Relaxed structures: amorphous Al40Hf36Sr24 oxide

A learned potential made each cell by melting and quenching, and DFT then relaxed it at 0 K.

A cell of the glass, with its volume free (Al16Hf14O61Sr9), relaxed in r2SCAN+rVV10:
100
Lattice="11.054 0 0 0 11.054 0 0 0 11.054" pbc="T T T"
O 0.562 5.801 0.013
Al 5.453 1.202 0.054
Al 7.809 8.028 0.064
O 0.953 1.1 0.327
Al 2.542 1.898 0.507
O 0.082 8.836 0.502
Al 1.605 4.52 0.645
O 9.132 4.004 0.703
Al 9.996 5.542 0.747
O 8.59 0.11 0.778
Al 10.358 2.739 0.807
Hf 10.585 10.711 0.938
Sr 6.645 4.157 1.088
Sr 5.188 9.133 1.25
O 5.133 6.415 1.373
O 6.275 1.717 1.531
O 2.53 7.939 1.465
O 7.697 8.54 1.666
O 0.519 3.615 1.753
O 2.805 4.866 1.809
Al 3.433 6.485 1.793
O 9.979 1.545 2.109
O 2.949 2.12 2.184
Hf 7.837 1.076 2.468
O 10.412 5.757 2.482
O 1.092 10.892 2.625
O 7.451 5.579 2.99
Sr 0.55 8.255 2.951
O 9.688 10.117 3.051
O 4.167 10.357 3.138
Al 3.227 3.66 3.173
O 4.914 4.248 3.231
O 6.908 10.687 3.36
Al 0.153 4.209 3.461
Al 9.019 5.891 3.557
Hf 5.62 6.178 3.578
O 3.564 6.668 3.609
O 6.023 8.201 3.608
Hf 8.036 8.91 3.55
Hf 2.822 0.613 3.722
O 7.901 2.54 3.939
Hf 10.759 0.621 3.95
O 1.716 4.695 4.172
O 9.275 7.471 4.222
O 10.996 2.609 4.361
O 3.296 2.452 4.568
O 9.768 4.733 4.684
Hf 5.355 9.836 4.736
Al 2.363 6.244 4.837
O 1.249 0.279 5.148
O 1.231 7.55 5.113
Sr 5.755 3.171 5.179
O 9.238 0.766 5.406
Hf 9.167 2.911 5.518
O 5.696 5.767 5.538
O 7.427 9.378 5.51
O 3.751 11.046 5.583
O 6.202 0.504 5.856
O 4.552 8.412 5.918
Al 7.861 10.967 6.141
Sr 10.378 6.591 6.259
Sr 1.753 2.265 6.434
O 2.991 5.996 6.456
Al 4.613 6.711 6.547
Al 4.773 0.69 6.882
Sr 2.415 9.16 6.869
O 7.84 3.472 6.98
O 10.457 2.949 7.204
O 4.805 2.354 7.322
O 8.939 7.762 7.602
O 7.995 10.891 7.841
Sr 6.721 8.781 8.064
O 4.96 7.193 8.173
O 4.372 10.682 8.172
O 1.854 0.921 8.661
Hf 5.906 3.404 8.732
Hf 9.217 3.587 8.662
O 4.416 4.696 8.655
Sr 2.073 5.146 8.687
O 9.918 5.435 8.659
O 0.749 7.586 8.776
Hf 9.839 7.451 9.234
O 7.838 2.225 9.43
Al 3.2 11.006 9.401
Al 0.463 1.259 9.661
O 6.763 4.986 9.729
Hf 8.182 0.176 9.774
O 2.623 9.43 9.812
O 10.29 0.047 9.903
Hf 5.118 6.238 9.875
O 8.579 9.051 9.921
O 10.577 2.727 10.012
O 5.258 2.759 10.42
O 3.125 6.429 10.443
O 6.239 7.844 10.398
O 6.292 10.892 10.447
O 2.22 3.338 10.593
Hf 1.717 7.946 10.64
O 3.716 0.697 10.953
O 8.968 6.708 11.023

A cell of the glass, with its volume free (Al16Hf14O62Sr10), relaxed in r2SCAN+rVV10:
102
Lattice="10.9532 0 0 0 10.9532 0 0 0 10.9532" pbc="T T T"
Hf 4.55 7.785 0.299
Sr 8.427 10.503 0.302
O 8.441 8.037 0.647
O 6.795 1.423 0.7
Hf 7.503 3.256 0.725
Hf 10.436 7.482 0.863
O 4.886 9.687 0.913
O 9.322 1.864 0.999
Sr 1.65 4.072 1.146
O 8.518 5.299 1.097
O 5.943 6.625 1.256
O 5.471 3.747 1.356
O 1.409 7.718 1.412
O 10.572 9.581 1.415
O 2.059 10.24 1.849
Al 3.742 9.771 2.255
O 10.619 3.991 2.548
O 3.779 8 2.483
Al 9.357 5.196 2.644
O 7.894 3.294 2.722
O 10.213 6.799 2.788
Sr 7.249 7.968 2.796
Al 0.472 10.429 2.755
Al 2.228 7.2 2.893
Hf 9.711 2.169 2.993
O 2.465 5.447 2.999
O 4.127 0.231 3.159
O 0.454 1.162 3.218
Sr 6.324 1.237 3.188
Sr 5.315 5.246 3.337
O 8.668 0.415 3.408
O 8.102 5.583 3.85
O 6.637 9.855 4.084
O 10.842 9.596 4.272
Al 10.534 7.653 4.362
O 3.52 3.322 4.53
O 1.47 7.634 4.518
Al 2.649 4.816 4.649
O 8.794 8.175 4.609
Al 7.859 3.967 4.653
Al 3.743 0.06 4.821
O 6.284 3.169 4.781
O 9.318 2.975 4.874
O 6.363 7.219 5.021
Hf 8.526 10.171 5.016
O 3.825 5.995 5.237
O 4.098 9.293 5.249
Al 5.879 8.893 5.436
O 2.118 0.214 5.457
Al 8.08 6.615 5.521
Al 4.788 2.808 5.623
O 10.067 6.471 5.706
O 4.732 1.069 5.83
Sr 0.615 2.212 5.844
O 1.436 4.587 5.878
Hf 0.882 9.805 6.145
O 7.716 4.916 6.206
O 9.142 0.612 6.36
Hf 3.397 7.528 6.366
O 7.038 9.82 6.486
Al 0.058 5.323 6.609
O 10.023 9.205 6.82
O 4.771 3.658 7.163
O 5.105 8.209 7.218
O 7.906 7.357 7.295
O 2.029 8.704 7.264
Sr 8.141 2.695 7.376
O 10.287 3.989 7.501
Sr 5.939 5.777 7.573
O 0.439 0.216 7.715
Sr 3.706 10.743 7.779
O 2.246 2.094 7.926
Al 9.576 10.776 7.923
O 3.236 6.208 7.985
O 0.323 6.397 8.049
Hf 9.646 7.704 8.177
Hf 3.102 3.81 8.286
Hf 6.67 9.097 8.323
O 8.659 9.399 8.93
O 8.915 1.039 9.026
O 5.723 10.608 9.047
Al 1.19 1.179 9.134
O 1.634 4.674 9.301
Hf 10.456 4.581 9.42
O 9.027 6.216 9.469
Hf 1.878 6.705 9.531
O 6.06 7.683 9.789
O 2.491 0.193 9.888
O 0.4 2.666 9.912
O 0.228 8.244 9.907
O 3.947 3.305 9.998
O 8.87 3.432 10.008
O 6.413 4.762 10.08
O 2.897 8.409 10.173
O 0.02 0.254 10.328
Al 9.853 1.834 10.289
Sr 4.672 0.992 10.821
Hf 7.452 6.431 10.766
Al 4.833 4.554 10.895
O 0.325 5.812 10.931
O 3.609 5.902 10.881
Hf 1.338 9.746 10.914

A cell of the glass, with its volume free (Al16Hf14O61Sr9), relaxed in r2SCAN+rVV10:
100
Lattice="10.8178 0 0 0 10.8178 0 0 0 10.8178" pbc="T T T"
O 2.411 4.636 0.044
Al 1.469 6.17 0.27
O 9.579 7.856 0.27
O 4.932 10.766 0.297
Hf 6.935 0.589 0.397
Hf 0.091 9.376 0.383
O 1.479 7.923 0.639
O 6.241 8.374 0.722
Sr 9.251 3.905 1.11
Hf 7.886 7.355 1.265
O 8.07 1.81 1.462
Sr 4.629 4.719 1.472
O 3.711 7.069 1.484
O 2.74 10.096 1.531
O 0.823 5.703 2.01
Al 5.231 7.705 2.004
O 10.683 10.56 1.981
Sr 1.495 1.432 2.116
Al 4.434 10.642 2.065
O 6.264 0.352 2.35
O 8.896 5.982 2.43
O 6.301 6.453 2.512
Hf 2.44 8.382 2.496
O 8.438 8.847 2.572
O 5.74 3.055 2.671
Al 10.408 6.642 2.884
O 0.287 8.237 2.95
Al 7.079 1.934 2.955
O 4.63 9.024 2.994
O 3.731 1 3.245
O 3.124 3.792 3.247
Al 9.826 9.724 3.264
O 0.208 3.336 3.394
O 8.156 3.195 3.643
Hf 1.599 4.869 3.76
O 2.43 6.749 4.02
Hf 4.521 2.594 4.119
Sr 6.755 9.573 4.115
O 9.299 0.575 4.204
O 2.121 9.422 4.291
Sr 7.467 5.397 4.471
O 10.692 6.228 4.641
Hf 9.675 2.61 4.673
O 6.278 1.381 4.774
O 9.93 9.1 4.966
Hf 0.974 8.132 5.204
O 5.404 4.201 5.304
O 6.606 7.494 5.424
O 0.423 1.643 5.768
O 1.443 4.495 5.808
Sr 4.301 6.527 5.793
O 3.538 2.516 6.075
O 9.429 4.223 6.08
Hf 10.018 10.792 6.13
Sr 3.23 10.324 6.215
Al 10.762 5.376 6.27
Hf 6.735 0.803 6.645
O 8.615 1.856 6.566
O 2.368 7.612 6.575
O 5.662 9.938 6.565
O 0.797 9.697 6.711
Al 4.863 3.517 6.814
O 8.183 10.093 6.798
Hf 1.675 2.706 6.982
Hf 7.04 8.277 7.168
O 0.069 6.652 7.468
O 5.625 2.175 7.704
Al 9.097 3.268 7.683
O 8.087 6.509 7.669
O 4.582 4.924 7.785
O 2.05 0.983 7.899
O 0.049 3.534 8.097
O 7.402 3.959 8.155
O 5.606 7.443 8.221
Al 1.657 7.747 8.198
O 10.151 0.317 8.258
Al 1.1 10.328 8.481
O 2.607 9.329 8.583
O 2.511 3.595 8.698
O 7.11 0.526 8.844
Al 8.604 10.347 8.8
Hf 6.51 5.687 8.852
O 8.272 8.654 8.872
Al 7.009 2.415 9.036
Hf 9.546 7.024 9.13
O 0.234 8.576 9.102
Al 3.457 5.086 9.279
O 2.461 6.582 9.284
O 8.838 2.427 9.352
Sr 3.765 1.368 9.612
Al 0.952 3.936 9.727
Al 10.194 1.306 9.954
O 0.037 5.509 10.115
O 4.989 5.479 10.146
Sr 4.181 8.388 10.076
O 0.864 0.162 10.197
O 7.887 6.045 10.334
O 6.064 2.317 10.483
O 9.027 10.739 10.525
O 0.294 2.639 10.766

A cell of the glass, with its volume free (Al14Hf14O58Sr9), relaxed in r2SCAN+rVV10:
95
Lattice="10.8967 0 0 0 10.8967 0 0 0 10.8967" pbc="T T T"
Al 2.747 3.502 0.135
Al 9.662 0.962 0.153
O 9.42 2.677 0.203
O 9.099 5.124 0.237
Sr 0.514 5.887 0.23
O 2.821 6.988 0.203
O 8.251 10.884 0.386
Al 4.253 5.991 0.513
O 5.822 0.577 0.648
Hf 3.837 0.123 0.673
Sr 7.579 7.039 0.682
O 4.127 4.271 0.904
O 1.054 8.857 1.255
O 1.448 3.371 1.39
Al 8.723 3.863 1.409
Al 10.236 8.747 1.445
O 10.638 0.836 1.641
O 7.038 3.629 1.642
O 4.025 9.281 1.603
Al 7.134 10.733 1.722
O 6.69 9.083 1.774
Al 1.223 1.727 1.998
Hf 2.537 7.88 2.042
O 2.77 0.983 2.125
O 4.678 6.682 2.1
O 9.774 7.184 2.166
O 1.634 6.11 2.758
O 9.686 4.078 2.889
O 9.589 9.648 2.861
Hf 5.352 8.342 3.063
Sr 5.184 3.708 3.249
O 7.582 0.58 3.264
Hf 1.049 4.232 3.429
O 0.64 2.161 3.603
Hf 9.944 0.684 3.658
O 7.208 7.51 3.691
O 3.178 8.522 3.912
Hf 9.274 7.829 3.967
O 2.739 3.944 4.365
O 5.528 9.817 4.471
Al 6.437 0.424 4.632
O 6.957 4.517 4.731
O 0.509 10.768 4.666
Hf 9.008 4.144 4.805
O 5.254 1.685 4.912
Sr 2.691 1.374 5.01
O 9.113 2.065 5.02
O 4.89 7.163 4.988
Sr 2.366 6.511 5.088
O 0.162 7.712 5.066
O 0.121 4.665 5.214
O 8.774 6.21 5.177
Hf 6.684 6.419 5.358
O 9.082 9.151 5.595
Hf 4.074 9.021 5.884
Hf 0.244 9.458 6.129
O 7.265 0.193 6.242
O 2.154 8.957 6.424
O 4.25 10.827 6.618
Al 5.195 1.526 6.833
O 6.939 8.005 6.846
Al 7.864 9.506 6.77
O 10.108 0.243 7.049
O 6.631 2.558 7.005
O 8.719 3.966 6.961
Hf 8.596 1.746 7.071
Sr 9.998 6.525 7.1
O 6.104 5.623 7.194
O 3.792 2.435 7.434
Al 6.988 4.169 7.459
O 4.118 7.822 7.623
Sr 1.664 3.664 7.731
O 1.815 0.997 7.986
O 10.858 8.637 8.109
O 10.374 2.503 8.304
Al 0.176 0.91 8.356
Hf 5.746 7.281 8.495
O 8.296 9.73 8.466
O 5.363 0.876 8.726
Al 3.462 1.074 8.725
O 10.605 5.262 8.87
O 8.05 1.445 9.009
O 7.378 4.356 9.145
Sr 2.291 8.491 9.103
Al 9.799 9.384 9.301
Hf 9.292 3.929 9.413
O 6.187 8.87 9.588
Hf 6.835 10.784 9.632
O 10.567 0.052 9.816
O 2.139 4.504 9.803
O 3.251 10.447 9.793
O 5.475 6.213 10.173
O 3.412 1.987 10.396
Sr 5.871 3.073 10.49
O 9.587 8.429 10.728

A cell of the glass, with its volume free (Al16Hf14O62Sr10), relaxed in r2SCAN+rVV10:
102
Lattice="11.1376 0 0 0 11.1376 0 0 0 11.1376" pbc="T T T"
Al 8.863 3.774 0.082
O 6.1 8.818 0.184
O 7.313 4.516 0.323
O 0.782 1.621 0.36
Sr 3.449 1.678 0.482
Al 11.023 5.895 0.597
Hf 2.8 4.931 0.847
O 4.752 5.151 0.76
Sr 8.095 6.928 0.907
Al 6.323 1.123 1.102
Hf 9.068 10.401 1.054
Sr 1.357 10.21 1.217
O 3.848 8.76 1.405
O 7.975 0.851 1.469
O 5.527 2.58 1.497
O 9.717 3.283 1.516
Al 6.041 4.22 1.55
O 0.691 4.851 1.775
O 10.334 6.803 1.933
Hf 0.494 2.795 1.963
O 2.532 3.31 2.016
Hf 5.971 9.023 2.176
O 5.469 11.127 2.21
O 7.983 9.207 2.29
O 10.393 10.556 2.413
O 6.21 7.128 2.515
O 2.771 0.516 2.655
O 2.704 6.21 2.657
Al 2.961 7.962 2.685
Al 0.816 6.498 2.844
O 1.229 8.254 2.772
O 6.748 4.571 3.098
Al 6.609 6.116 3.85
Hf 4.128 11.044 3.816
O 0.206 2.59 3.892
Sr 9.225 4.139 3.934
Sr 7.821 0.352 3.984
Sr 10.012 8.657 4.046
O 3.548 9.029 3.992
O 6.061 9.734 4.27
Sr 2.25 4.02 4.498
O 0.459 5.924 4.456
O 8.209 6.241 4.607
O 7.661 2.538 4.952
O 5.631 6.889 5.117
O 4.559 4.209 5.193
O 4.862 1.328 5.337
O 9.431 10.685 5.541
O 2.648 11.046 5.49
Al 6.024 8.584 5.602
Sr 0.254 1.026 5.747
O 0.737 8.561 5.748
Hf 6.091 3.029 5.897
Hf 2.647 9.023 5.878
O 2.855 6.939 6.228
Al 3.47 1.146 6.427
Hf 0.741 6.603 6.362
Hf 4.532 5.767 6.51
O 7.475 8.226 6.528
O 2.314 2.402 6.551
O 4.652 9.066 6.558
Hf 7.933 6.298 6.655
O 9.942 6.339 6.743
O 6.483 4.847 6.781
O 1.184 4.701 6.907
Al 9.06 10.67 7.248
O 9.085 3.962 7.366
O 9.685 1.179 7.821
O 6.692 2.248 7.807
O 3.896 4.449 7.908
O 2.604 9.373 7.925
O 7.405 10.747 7.854
O 5.279 6.948 8.043
O 3.921 0.741 8.074
Al 8.488 2.497 8.105
Hf 2.126 3.567 8.235
Al 4.26 8.425 8.228
O 9.763 9.396 8.179
Hf 10.143 5.23 8.534
O 0.672 6.672 8.553
Hf 5.853 0.422 8.693
O 1.335 0.888 8.748
O 8.262 6.193 8.725
Al 2.616 10.825 8.944
Sr 7.427 8.539 9.031
O 0.221 3.537 9.099
O 5.169 9.656 9.137
Sr 5.693 4.954 9.51
Hf 10.896 1.611 9.728
Al 1.68 7.523 9.761
O 3.454 7.823 9.804
Al 10.367 9.397 9.77
O 8.92 2.646 9.863
O 0.84 8.977 10.213
O 2.769 3.779 10.288
O 5.939 0.905 10.546
O 10.143 11.028 10.506
O 3.209 10.574 10.578
O 9.845 5.233 10.661
Al 4.339 9.125 10.801
O 9.144 8.729 10.868
O 1.466 6.377 11.112

A cell of the glass, with its volume free (Al16Hf14O61Sr9), relaxed in r2SCAN+rVV10:
100
Lattice="11.1373 0 0 0 11.1373 0 0 0 11.1373" pbc="T T T"
O 2.832 0.911 0.093
O 0.828 2.953 0.614
O 10.363 7.565 0.567
Hf 3.841 7.815 0.582
O 9.262 4.721 0.703
O 2.589 9.366 0.716
O 6.659 3.542 0.789
O 5.564 6.549 0.829
O 8.791 2.145 0.864
Al 1.915 1.745 1.367
O 2.554 6.508 1.355
O 6.911 9.929 1.423
Al 8.204 3.66 1.63
Sr 4.54 4.474 1.649
Al 9.853 6.207 1.551
Hf 6.69 7.97 1.732
Sr 0.341 9.578 1.669
Sr 4.798 0.131 2.094
O 8.223 6.59 2.204
O 3.235 2.386 2.379
O 0.044 5.545 2.437
O 4.702 8.479 2.356
O 1.072 0.633 2.512
Hf 1.699 6.438 3.246
O 8.221 3.919 3.33
O 2.938 4.883 3.423
O 0.391 8.086 3.573
O 6.289 1.495 3.829
O 6.635 7.738 3.826
Al 2.807 3.249 3.875
O 5.776 4.851 3.882
Hf 7.523 5.956 4.107
Al 1.238 0.942 4.256
Al 7.646 2.47 4.259
O 5.051 10.304 4.292
O 9.091 1.541 4.423
Sr 10.525 4.116 4.367
O 1.274 2.695 4.472
Hf 4.823 8.41 4.481
O 3.038 7.486 4.641
O 9.313 6.402 4.823
Al 10.472 7.735 4.922
O 2.731 0.373 4.978
O 0.982 5.78 5.062
Al 5.939 0.392 5.16
O 3.906 2.991 5.244
O 9.737 9.257 5.533
O 0.192 0.509 5.602
O 7.174 3.3 5.762
Hf 5.35 4.339 5.76
Hf 9.386 0.227 5.88
O 7.362 10.732 5.882
O 6.64 6.029 5.974
Al 3.515 1.468 6.088
Hf 2.149 6.626 6.442
O 5.366 8.629 6.51
O 5.102 0.959 6.583
O 3.813 5.437 6.719
O 11.116 7.508 6.666
O 9.945 4.225 6.824
Al 6.817 9.507 6.979
Sr 1.7 10.302 7.081
O 9.018 1.709 7.218
O 8.033 8.257 7.275
Al 9.813 8.665 7.319
Sr 0.41 2.484 7.41
O 2.877 8.229 7.38
O 2.553 1.579 7.531
Al 7.193 6.713 7.464
Hf 8.133 3.465 7.567
O 10.233 10.326 7.813
O 5.855 4.101 7.896
O 1.4 5.581 8.044
Hf 10.496 5.79 7.989
O 8.33 5.57 8.181
O 5.856 6.832 8.624
Hf 4.473 8.658 8.596
O 6.272 9.919 8.577
Hf 4.381 5.374 8.667
O 9.991 7.655 8.902
O 3.335 10.273 9.082
Sr 4.332 1.565 9.153
O 10.583 1.507 9.539
O 10.696 4.516 9.541
Al 10.39 10.919 9.474
O 8.08 3.075 9.583
O 3.563 7.036 9.748
O 3.834 4.154 10.077
O 0.666 10.266 10.22
O 9.074 10.053 10.304
Sr 7.264 5.558 10.434
Al 9.399 8.266 10.437
Hf 6.938 10.014 10.536
Al 2.36 10.503 10.536
Sr 1.644 5.262 10.643
O 6.35 0.842 10.655
O 5.161 9.029 10.659
Hf 10.256 3 10.764
Al 7.331 2.22 10.919
O 7.718 7.965 10.896
